Relaxed crystal structures

Zn2FeO3 (Cmc21), relaxed in r2SCAN+U:
{"group": "Cmc2_1", "cell": {"a": 9.671, "b": 5.755, "c": 5.21}, "sites": [["Fe", "4a", 0, 0.164, 0.5], ["Zn", "8b", 0.1692, 0.3331, 0.0019], ["O", "4a", 0, 0.1678, 0.896], ["O", "8b", 0.1685, 0.3436, 0.382]]}

FeSbO4 (P-421m), relaxed in r2SCAN+U:
{"group": "P-42_1m", "cell": {"a": 4.639, "c": 6.185}, "sites": [["Fe", "2c", 0, 0.5, 0.1158], ["Sb", "2c", 0, 0.5, 0.6286], ["O", "4e", 0.3049, 0.8049, 0.1314], ["O", "4e", 0.3049, 0.8049, 0.6193]]}

Zn2FeO3 (Imm2), relaxed in r2SCAN+U:
{"group": "Imm2", "cell": {"a": 3.185, "b": 9.576, "c": 4.737}, "sites": [["Fe", "2a", 0, 0, 0], ["Zn", "4d", 0, 0.3308, -0.0041], ["O", "2b", 0, 0.5, 0.7603], ["O", "4d", 0, 0.168, 0.7403]]}

Zn2FeO3 (I-4m2), relaxed in r2SCAN+U:
{"group": "I-4m2", "cell": {"a": 3.186, "c": 14.215}, "sites": [["Fe", "2a", 0, 0, 0], ["Zn", "4e", 0, 0, 0.3315], ["O", "4f", 0, 0.5, 0.0874], ["O", "2d", 0, 0.5, 0.75]]}

Zn2FeO3 (Cmc21), relaxed in HSE06:
{"group": "Cmc2_1", "cell": {"a": 9.93, "b": 5.641, "c": 5.204}, "sites": [["Fe", "4a", 0, 0.1659, 0.5], ["Zn", "8b", 0.1662, 0.336, 0.0128], ["O", "4a", 0, 0.1775, 0.8964], ["O", "8b", 0.17, 0.3305, 0.3956]]}

Zn2FeO3 (Cmc21), relaxed in r2SCAN+U:
{"group": "Cmc2_1", "cell": {"a": 3.215, "b": 17.275, "c": 5.211}, "sites": [["Fe", "4a", 0, 0.0554, 0.5], ["Zn", "4a", 0, 0.3869, 0.5039], ["Zn", "4a", 0, 0.7238, 0.5063], ["O", "4a", 0, 0.0556, 0.8968], ["O", "4a", 0, 0.3834, 0.8842], ["O", "4a", 0, 0.721, 0.8855]]}
